Relaxed structures from a DFT study of Sc on Ir's site at the top of the slip by 1/6[11-2] on (111) in Ir (Fm-3m)

They can include metastable forms and reference structures, such as a clean host or a free molecule. Learned potentials proposed many of the starting structures, and made any amorphous part.

A guest at one site (Ir119Sc), relaxed in r2SCAN with the slip held:
120
Lattice="8.1569 -4.7094 0 0 9.4187 0 -0.571 1.2401 22.2693" pbc="T T T"
Ir 5.439 -1.571 1.072
Ir 1.36 0.785 1.072
Ir 4.077 0.785 1.075
Ir 6.798 0.784 1.073
Ir -0.003 3.141 1.075
Ir 2.719 3.139 1.074
Ir 5.44 3.14 1.075
Ir 1.36 5.496 1.072
Ir 4.079 5.495 1.071
Ir 6.798 5.494 1.073
Ir -0.001 7.849 1.072
Ir 2.719 7.847 1.077
Ir 4.077 -0.783 3.289
Ir 6.796 -0.784 3.297
Ir 0.001 1.571 3.288
Ir 2.719 1.569 3.301
Ir 5.435 1.571 3.287
Ir 1.361 3.923 3.288
Ir 4.078 3.923 3.287
Ir 6.799 3.925 3.297
Ir 0 6.279 3.29
Ir 2.719 6.278 3.298
Ir 5.438 6.279 3.289
Ir 1.361 8.634 3.288
Ir 6.801 -2.36 5.515
Ir 2.72 0.002 5.518
Ir 5.451 -0.005 5.492
Ir 6.794 2.348 5.511
Ir 1.361 2.356 5.519
Ir 4.078 2.354 5.519
Ir 0.006 4.707 5.512
Ir 2.72 4.723 5.493
Ir 5.431 4.71 5.512
Ir 1.357 7.069 5.516
Ir 4.08 7.071 5.511
Ir -0.015 9.41 5.487
Ir 5.438 -1.567 7.728
Ir 1.356 0.783 7.717
Ir 4.076 0.786 7.743
Ir 6.797 0.781 7.724
Ir 0.013 3.138 7.739
Ir 2.718 3.138 7.743
Ir 5.426 3.133 7.737
Ir 1.364 5.494 7.728
Ir 4.075 5.496 7.724
Ir 6.799 5.491 7.726
Ir -0.002 7.851 7.727
Ir 2.724 7.861 7.74
Ir 4.078 -0.806 9.944
Ir 6.794 -0.782 9.933
Ir -0.024 1.579 9.914
Ir 5.463 1.57 9.922
Ir 1.341 3.934 9.943
Ir 4.092 3.946 9.923
Ir 6.801 3.927 9.934
Ir 0.002 6.279 9.936
Ir 2.72 6.274 9.932
Ir 5.439 6.282 9.935
Ir 1.355 8.609 9.915
Sc 2.722 1.571 10.048
Ir 0.81 0.468 12.218
Ir 4.829 2.788 12.237
Ir 4.863 -1.906 12.265
Ir 7.591 -1.902 12.255
Ir 3.551 0.404 12.328
Ir 6.222 0.465 12.256
Ir 7.583 2.812 12.259
Ir 2.126 2.874 12.328
Ir 0.781 5.163 12.265
Ir 3.515 5.156 12.256
Ir 6.227 5.161 12.258
Ir 2.148 7.525 12.255
Ir 7.591 -3.47 14.457
Ir 3.504 -1.133 14.503
Ir 6.224 -1.117 14.466
Ir 2.149 1.241 14.46
Ir 4.874 1.247 14.479
Ir 7.583 1.243 14.468
Ir 0.771 3.601 14.504
Ir 3.515 3.596 14.479
Ir 6.229 3.596 14.465
Ir 2.145 5.95 14.465
Ir 4.87 5.946 14.468
Ir 0.79 8.31 14.457
Ir 6.228 -2.687 16.683
Ir 2.145 -0.329 16.687
Ir 4.869 -0.33 16.69
Ir 7.583 -0.329 16.685
Ir 0.788 2.022 16.687
Ir 3.507 2.025 16.684
Ir 6.228 2.028 16.691
Ir 2.149 4.381 16.691
Ir 4.871 4.38 16.691
Ir 7.585 4.379 16.683
Ir 0.788 6.736 16.683
Ir 3.505 6.732 16.685
Ir 4.867 -1.901 18.905
Ir 7.584 -1.899 18.907
Ir 0.787 0.455 18.903
Ir 3.508 0.454 18.907
Ir 6.226 0.456 18.91
Ir 2.149 2.81 18.905
Ir 4.867 2.81 18.904
Ir 7.588 2.81 18.908
Ir 0.787 5.165 18.905
Ir 3.508 5.164 18.907
Ir 6.227 5.166 18.91
Ir 2.147 7.519 18.909
Ir 7.586 -3.469 21.125
Ir 3.508 -1.115 21.126
Ir 6.227 -1.115 21.123
Ir 2.147 1.241 21.122
Ir 4.865 1.242 21.128
Ir 7.587 1.241 21.125
Ir 0.79 3.595 21.123
Ir 3.506 3.592 21.124
Ir 6.226 3.595 21.125
Ir 2.148 5.949 21.123
Ir 4.867 5.95 21.125
Ir 0.789 8.304 21.126

A guest at one site (Ir119Sc), relaxed in r2SCAN with the slip held:
120
Lattice="8.1569 -4.7094 0 0 9.4187 0 -0.571 1.2401 22.2693" pbc="T T T"
Ir 5.436 -1.569 1.075
Ir 1.36 0.785 1.078
Ir 4.078 0.786 1.069
Ir 6.798 0.785 1.073
Ir 0 3.139 1.068
Ir 2.719 3.139 1.069
Ir 5.439 3.14 1.078
Ir 1.359 5.493 1.076
Ir 4.079 5.494 1.072
Ir 6.798 5.495 1.067
Ir 0.001 7.849 1.067
Ir 2.718 7.848 1.068
Ir 4.091 -0.792 3.269
Ir 6.803 -0.786 3.295
Ir 0.001 1.57 3.294
Ir 2.717 1.568 3.295
Ir 5.434 1.566 3.295
Ir 1.36 3.939 3.269
Ir 4.073 3.923 3.296
Ir 6.786 3.918 3.269
Ir -0.001 6.284 3.295
Ir 2.721 6.284 3.294
Ir 5.441 6.276 3.294
Ir 1.36 8.635 3.294
Ir 6.807 -2.36 5.526
Ir 2.726 -0.003 5.502
Ir 5.438 -0.004 5.512
Ir 4.07 2.349 5.527
Ir 1.361 2.365 5.503
Ir 6.796 2.354 5.513
Ir 0.003 4.71 5.515
Ir 2.716 4.712 5.512
Ir 5.437 4.708 5.513
Ir 1.36 7.074 5.526
Ir 4.08 7.067 5.515
Ir -0.009 9.412 5.496
Ir 5.437 -1.57 7.734
Ir 4.085 0.783 7.737
Ir 6.796 0.784 7.73
Ir -0.001 3.147 7.737
Ir 2.722 3.146 7.736
Ir 5.439 3.14 7.729
Ir 1.359 5.493 7.734
Ir 4.076 5.494 7.73
Ir 6.791 5.493 7.732
Ir -0.004 7.843 7.732
Ir 2.725 7.844 7.739
Sc 1.36 0.786 7.773
Ir 4.064 -0.776 9.936
Ir 6.794 -0.785 9.94
Ir 5.449 1.572 9.934
Ir 1.361 3.909 9.934
Ir 4.087 3.934 9.936
Ir 6.805 3.929 9.922
Ir -0.002 6.272 9.934
Ir 2.717 6.276 9.94
Ir 5.432 6.282 9.933
Ir -0.025 1.565 9.97
Ir 2.758 1.593 9.971
Ir 1.344 8.614 9.967
Ir 4.867 -1.897 12.262
Ir 7.583 -1.886 12.287
Ir 3.506 0.446 12.273
Ir 0.795 0.459 12.261
Ir 6.221 0.46 12.263
Ir 2.139 2.813 12.272
Ir 4.861 2.806 12.262
Ir 7.589 2.809 12.255
Ir 0.791 5.164 12.262
Ir 3.508 5.158 12.263
Ir 6.227 5.168 12.254
Ir 2.158 7.51 12.287
Ir 7.586 -3.471 14.468
Ir 3.509 -1.118 14.479
Ir 6.226 -1.113 14.469
Ir 2.147 1.239 14.47
Ir 4.866 1.24 14.468
Ir 7.586 1.242 14.464
Ir 0.787 3.598 14.478
Ir 3.508 3.595 14.469
Ir 6.227 3.596 14.466
Ir 2.149 5.95 14.468
Ir 4.869 5.948 14.465
Ir 0.786 8.304 14.468
Ir 6.226 -2.684 16.684
Ir 2.149 -0.33 16.686
Ir 4.866 -0.328 16.687
Ir 7.585 -0.328 16.684
Ir 0.789 2.024 16.685
Ir 3.509 2.026 16.683
Ir 6.227 2.025 16.683
Ir 2.148 4.379 16.684
Ir 4.867 4.38 16.685
Ir 7.585 4.379 16.682
Ir 0.788 6.735 16.686
Ir 3.508 6.733 16.684
Ir 4.867 -1.9 18.905
Ir 7.587 -1.9 18.903
Ir 0.788 0.457 18.903
Ir 3.506 0.456 18.906
Ir 6.227 0.456 18.906
Ir 2.147 2.808 18.903
Ir 4.866 2.81 18.905
Ir 7.586 2.81 18.905
Ir 0.789 5.164 18.904
Ir 3.508 5.164 18.906
Ir 6.226 5.164 18.904
Ir 2.148 7.519 18.906
Ir 7.587 -3.469 21.122
Ir 3.509 -1.115 21.122
Ir 6.226 -1.114 21.124
Ir 2.147 1.241 21.122
Ir 4.867 1.24 21.123
Ir 7.586 1.242 21.122
Ir 0.788 3.595 21.122
Ir 3.508 3.595 21.125
Ir 6.225 3.595 21.122
Ir 4.866 5.949 21.122
Ir 2.148 5.95 21.121
Ir 0.788 8.302 21.124

A guest at one site (Ir119Sc), relaxed in r2SCAN with the slip held:
120
Lattice="8.1569 -4.7094 0 0 9.4187 0 -0.571 1.2401 22.2693" pbc="T T T"
Ir 4.092 0.777 1.047
Ir 1.359 5.51 1.047
Ir 6.784 5.486 1.049
Ir 5.441 -1.574 1.074
Ir 1.36 0.786 1.072
Ir 6.803 0.784 1.075
Ir 0 3.14 1.072
Ir 2.719 3.139 1.073
Ir 5.434 3.135 1.074
Ir 4.073 5.493 1.075
Ir -0.002 7.854 1.075
Ir 2.721 7.854 1.075
Ir 4.081 -0.783 3.294
Ir 6.806 -0.79 3.303
Ir -0.009 1.564 3.275
Ir 2.728 1.563 3.273
Ir 5.438 1.568 3.295
Ir 1.359 3.937 3.274
Ir 4.071 3.919 3.304
Ir 6.795 3.926 3.293
Ir 0.002 6.281 3.294
Ir 2.717 6.28 3.294
Ir 5.438 6.277 3.294
Ir 1.359 8.643 3.303
Ir 6.79 -2.355 5.517
Ir 2.724 -0.006 5.517
Ir 5.439 -0.001 5.517
Sc 1.358 2.354 5.509
Ir 4.086 2.354 5.518
Ir 6.799 2.355 5.519
Ir -0.003 4.716 5.516
Ir 2.723 4.716 5.517
Ir 5.436 4.708 5.516
Ir 1.36 7.065 5.517
Ir 4.079 7.064 5.518
Ir -0.005 9.412 5.517
Ir 5.438 -1.566 7.736
Ir 4.07 0.788 7.725
Ir 6.795 0.782 7.736
Ir 5.437 3.143 7.735
Ir 1.358 5.486 7.725
Ir 4.08 5.492 7.736
Ir 6.805 5.499 7.726
Ir 0.003 7.847 7.736
Ir 2.716 7.849 7.736
Ir 1.358 0.778 7.754
Ir -0.005 3.141 7.755
Ir 2.727 3.145 7.755
Ir 4.072 -0.785 9.938
Ir -0.009 1.566 9.946
Ir 2.721 1.57 9.942
Ir 5.436 1.575 9.94
Ir 1.359 3.926 9.942
Ir 6.802 3.925 9.936
Ir -0.003 6.273 9.938
Ir 2.723 6.275 9.939
Ir 5.441 6.282 9.937
Ir 6.79 -0.772 9.971
Ir 4.086 3.929 9.969
Ir 1.368 8.621 9.97
Ir 4.868 -1.901 12.261
Ir 7.587 -1.898 12.27
Ir 0.79 0.455 12.27
Ir 3.509 0.455 12.267
Ir 6.224 0.453 12.263
Ir 2.146 2.809 12.26
Ir 4.869 2.81 12.271
Ir 7.585 2.811 12.262
Ir 0.79 5.166 12.266
Ir 3.507 5.165 12.27
Ir 6.228 5.166 12.259
Ir 2.144 7.519 12.263
Ir 7.585 -3.47 14.467
Ir 3.507 -1.116 14.465
Ir 6.225 -1.115 14.469
Ir 2.149 1.241 14.469
Ir 4.867 1.241 14.47
Ir 7.584 1.24 14.465
Ir 0.791 3.596 14.468
Ir 3.508 3.595 14.468
Ir 6.227 3.595 14.467
Ir 2.148 5.949 14.468
Ir 4.867 5.95 14.469
Ir 0.788 8.304 14.471
Ir 6.227 -2.684 16.683
Ir 2.149 -0.329 16.684
Ir 4.867 -0.331 16.684
Ir 7.588 -0.33 16.681
Ir 0.788 2.026 16.68
Ir 3.506 2.026 16.685
Ir 6.227 2.026 16.683
Ir 2.147 4.378 16.683
Ir 4.867 4.379 16.684
Ir 7.586 4.38 16.684
Ir 0.788 6.734 16.683
Ir 3.507 6.735 16.683
Ir 4.866 -1.901 18.902
Ir 7.586 -1.899 18.903
Ir 0.789 0.454 18.905
Ir 3.508 0.455 18.903
Ir 6.226 0.456 18.904
Ir 2.148 2.811 18.902
Ir 4.868 2.809 18.903
Ir 7.585 2.811 18.902
Ir 0.788 5.164 18.904
Ir 3.509 5.165 18.906
Ir 6.225 5.164 18.901
Ir 2.148 7.52 18.902
Ir 7.586 -3.469 21.117
Ir 3.507 -1.115 21.122
Ir 6.227 -1.114 21.117
Ir 2.147 1.24 21.116
Ir 4.867 1.24 21.125
Ir 7.586 1.24 21.116
Ir 0.789 3.594 21.127
Ir 3.507 3.596 21.117
Ir 6.226 3.594 21.122
Ir 2.148 5.948 21.117
Ir 4.868 5.95 21.125
Ir 0.789 8.305 21.126

A guest at one site (Ir119Sc), relaxed in r2SCAN with the slip held:
120
Lattice="8.1569 -4.7094 0 0 9.4187 0 -0.571 1.2401 22.2693" pbc="T T T"
Ir 5.441 -1.568 1.073
Ir 1.351 0.779 1.057
Ir 4.087 0.78 1.056
Ir 6.797 0.781 1.073
Ir 0.008 3.135 1.083
Ir 5.43 3.134 1.083
Ir 2.72 3.151 1.057
Ir 1.362 5.496 1.073
Ir 4.076 5.496 1.072
Ir 6.797 5.491 1.074
Ir -0.003 7.851 1.073
Ir 2.719 7.858 1.083
Ir 4.082 -0.792 3.296
Ir 6.797 -0.784 3.295
Ir -0.009 1.57 3.294
Sc 2.719 1.569 3.295
Ir 5.447 1.57 3.296
Ir 1.354 3.931 3.295
Ir 4.083 3.932 3.295
Ir 6.798 3.925 3.296
Ir 0 6.28 3.296
Ir 2.719 6.279 3.295
Ir 5.438 6.279 3.296
Ir 1.356 8.627 3.295
Ir 6.799 -2.352 5.52
Ir 2.72 -0.013 5.537
Ir 5.429 0.005 5.51
Ir 1.351 2.362 5.538
Ir 4.086 2.359 5.538
Ir 6.797 2.357 5.52
Ir -0.003 4.708 5.519
Ir 2.719 4.7 5.509
Ir 5.44 4.708 5.52
Ir 1.362 7.064 5.52
Ir 4.077 7.062 5.519
Ir 0.008 9.424 5.51
Ir 5.433 -1.569 7.735
Ir 1.362 0.786 7.736
Ir 4.077 0.784 7.737
Ir 6.793 0.789 7.735
Ir 2.718 3.138 7.736
Ir 1.358 5.489 7.734
Ir 4.079 5.488 7.734
Ir 6.802 5.499 7.735
Ir 0.006 7.85 7.735
Ir -0.016 3.146 7.761
Ir 5.456 3.15 7.76
Ir 2.717 7.833 7.761
Ir 4.079 -0.786 9.947
Ir 6.798 -0.784 9.938
Ir 0 1.567 9.947
Ir 2.72 1.572 9.936
Ir 5.437 1.569 9.946
Ir 1.36 3.925 9.945
Ir 4.078 3.924 9.947
Ir 6.796 3.924 9.937
Ir 0.002 6.279 9.942
Ir 2.719 6.279 9.937
Ir 5.438 6.28 9.941
Ir 1.358 8.635 9.948
Ir 4.867 -1.901 12.264
Ir 7.586 -1.899 12.264
Ir 0.788 0.455 12.265
Ir 3.507 0.455 12.263
Ir 6.227 0.455 12.263
Ir 2.148 2.808 12.262
Ir 4.868 2.81 12.263
Ir 7.585 2.81 12.261
Ir 0.788 5.166 12.264
Ir 3.508 5.166 12.261
Ir 6.226 5.165 12.264
Ir 2.148 7.52 12.267
Ir 7.585 -3.469 14.467
Ir 3.508 -1.114 14.468
Ir 6.227 -1.115 14.467
Ir 2.148 1.241 14.465
Ir 4.866 1.241 14.467
Ir 7.586 1.24 14.467
Ir 0.791 3.595 14.464
Ir 3.505 3.593 14.464
Ir 6.226 3.594 14.467
Ir 2.148 5.949 14.465
Ir 4.867 5.95 14.467
Ir 0.789 8.304 14.467
Ir 6.226 -2.685 16.681
Ir 2.148 -0.331 16.683
Ir 4.868 -0.329 16.681
Ir 7.585 -0.329 16.682
Ir 0.789 2.025 16.681
Ir 3.507 2.025 16.68
Ir 6.227 2.025 16.681
Ir 2.148 4.379 16.681
Ir 4.868 4.38 16.683
Ir 7.585 4.38 16.679
Ir 0.789 6.736 16.681
Ir 3.507 6.735 16.68
Ir 4.867 -1.9 18.902
Ir 7.586 -1.899 18.897
Ir 0.789 0.455 18.897
Ir 3.507 0.455 18.897
Ir 6.226 0.455 18.905
Ir 2.148 2.81 18.907
Ir 4.867 2.811 18.898
Ir 7.586 2.81 18.902
Ir 0.789 5.164 18.897
Ir 3.508 5.164 18.898
Ir 6.227 5.165 18.906
Ir 2.148 7.519 18.906
Ir 7.572 -3.477 21.097
Ir 3.509 -1.108 21.124
Ir 6.23 -1.12 21.124
Ir 2.148 1.241 21.122
Ir 4.881 1.233 21.096
Ir 7.592 1.239 21.124
Ir 0.789 3.595 21.122
Ir 3.507 3.594 21.123
Ir 6.223 3.59 21.123
Ir 4.861 5.948 21.124
Ir 2.148 5.965 21.097
Ir 0.787 8.31 21.124

A guest at one site (Ir119Sc), relaxed in r2SCAN with the slip held:
120
Lattice="8.1569 -4.7094 0 0 9.4187 0 -0.571 1.2401 22.2693" pbc="T T T"
Ir 5.438 -1.569 1.076
Sc 1.36 0.785 1.076
Ir 4.086 0.785 1.075
Ir 6.798 0.784 1.075
Ir -0.005 3.147 1.075
Ir 2.723 3.146 1.075
Ir 5.438 3.14 1.076
Ir 1.36 5.494 1.075
Ir 4.078 5.494 1.075
Ir 6.789 5.494 1.076
Ir -0.004 7.843 1.076
Ir 2.724 7.841 1.077
Ir 4.07 -0.78 3.288
Ir 6.794 -0.786 3.297
Ir -0.009 1.574 3.316
Ir 2.729 1.576 3.316
Ir 5.438 1.573 3.298
Ir 1.359 3.915 3.287
Ir 4.081 3.923 3.298
Ir 6.806 3.929 3.288
Ir 0.002 6.278 3.297
Ir 2.717 6.277 3.297
Ir 5.438 6.283 3.297
Ir 1.359 8.623 3.314
Ir 6.783 -2.346 5.545
Ir 2.719 0 5.52
Ir 5.434 0.004 5.518
Ir 1.359 2.354 5.52
Ir 4.092 2.362 5.545
Ir 6.803 2.356 5.518
Ir -0.002 4.704 5.518
Ir 2.721 4.704 5.518
Ir 5.442 4.714 5.519
Ir 1.36 7.048 5.544
Ir 4.073 7.066 5.518
Ir 0 9.419 5.519
Ir 5.438 -1.569 7.734
Ir 1.359 0.785 7.731
Ir 4.079 0.784 7.742
Ir 6.797 0.785 7.738
Ir 0 3.139 7.741
Ir 2.719 3.14 7.742
Ir 5.437 3.139 7.733
Ir 1.36 5.495 7.734
Ir 4.078 5.494 7.737
Ir 6.798 5.494 7.74
Ir -0.001 7.849 7.741
Ir 2.719 7.85 7.742
Ir 4.076 -0.788 9.941
Ir 6.796 -0.785 9.941
Ir 0.002 1.57 9.939
Ir 2.719 1.57 9.939
Ir 5.439 1.572 9.942
Ir 1.356 3.924 9.939
Ir 4.079 3.925 9.943
Ir 6.798 3.926 9.939
Ir 0.002 6.278 9.942
Ir 2.72 6.278 9.941
Ir 5.438 6.28 9.94
Ir 1.359 8.635 9.939
Ir 4.868 -1.901 12.261
Ir 7.588 -1.901 12.259
Ir 0.787 0.456 12.258
Ir 3.507 0.458 12.264
Ir 6.227 0.456 12.262
Ir 2.15 2.809 12.262
Ir 4.866 2.809 12.263
Ir 7.586 2.81 12.262
Ir 0.788 5.164 12.261
Ir 3.505 5.164 12.261
Ir 6.226 5.165 12.26
Ir 2.149 7.52 12.262
Ir 7.586 -3.469 14.463
Ir 3.509 -1.115 14.464
Ir 6.224 -1.114 14.466
Ir 2.148 1.241 14.464
Ir 4.868 1.24 14.465
Ir 7.586 1.24 14.464
Ir 0.789 3.594 14.464
Ir 3.51 3.596 14.468
Ir 6.226 3.595 14.463
Ir 4.866 5.949 14.463
Ir 2.148 5.95 14.463
Ir 0.788 8.302 14.465
Ir 6.227 -2.684 16.675
Ir 2.147 -0.33 16.675
Ir 4.866 -0.329 16.684
Ir 7.586 -0.33 16.675
Ir 0.789 2.025 16.685
Ir 3.507 2.025 16.676
Ir 6.226 2.025 16.68
Ir 2.148 4.38 16.676
Ir 4.868 4.38 16.684
Ir 7.586 4.38 16.675
Ir 0.789 6.734 16.684
Ir 3.507 6.734 16.68
Ir 4.871 -1.904 18.904
Ir 7.586 -1.9 18.902
Ir 3.522 0.447 18.877
Ir 0.789 0.456 18.902
Ir 6.232 0.454 18.904
Ir 2.148 2.809 18.903
Ir 4.863 2.805 18.904
Ir 7.584 2.816 18.904
Ir 0.788 5.18 18.878
Ir 3.502 5.163 18.904
Ir 6.213 5.157 18.877
Ir 2.15 7.525 18.904
Ir 7.577 -3.475 21.105
Ir 3.51 -1.114 21.122
Ir 6.235 -1.12 21.132
Ir 2.157 1.236 21.105
Ir 4.867 1.237 21.122
Ir 7.588 1.242 21.122
Ir 0.789 3.605 21.106
Ir 3.499 3.59 21.133
Ir 6.224 3.596 21.122
Ir 4.866 5.947 21.123
Ir 2.145 5.951 21.123
Ir 0.789 8.314 21.133
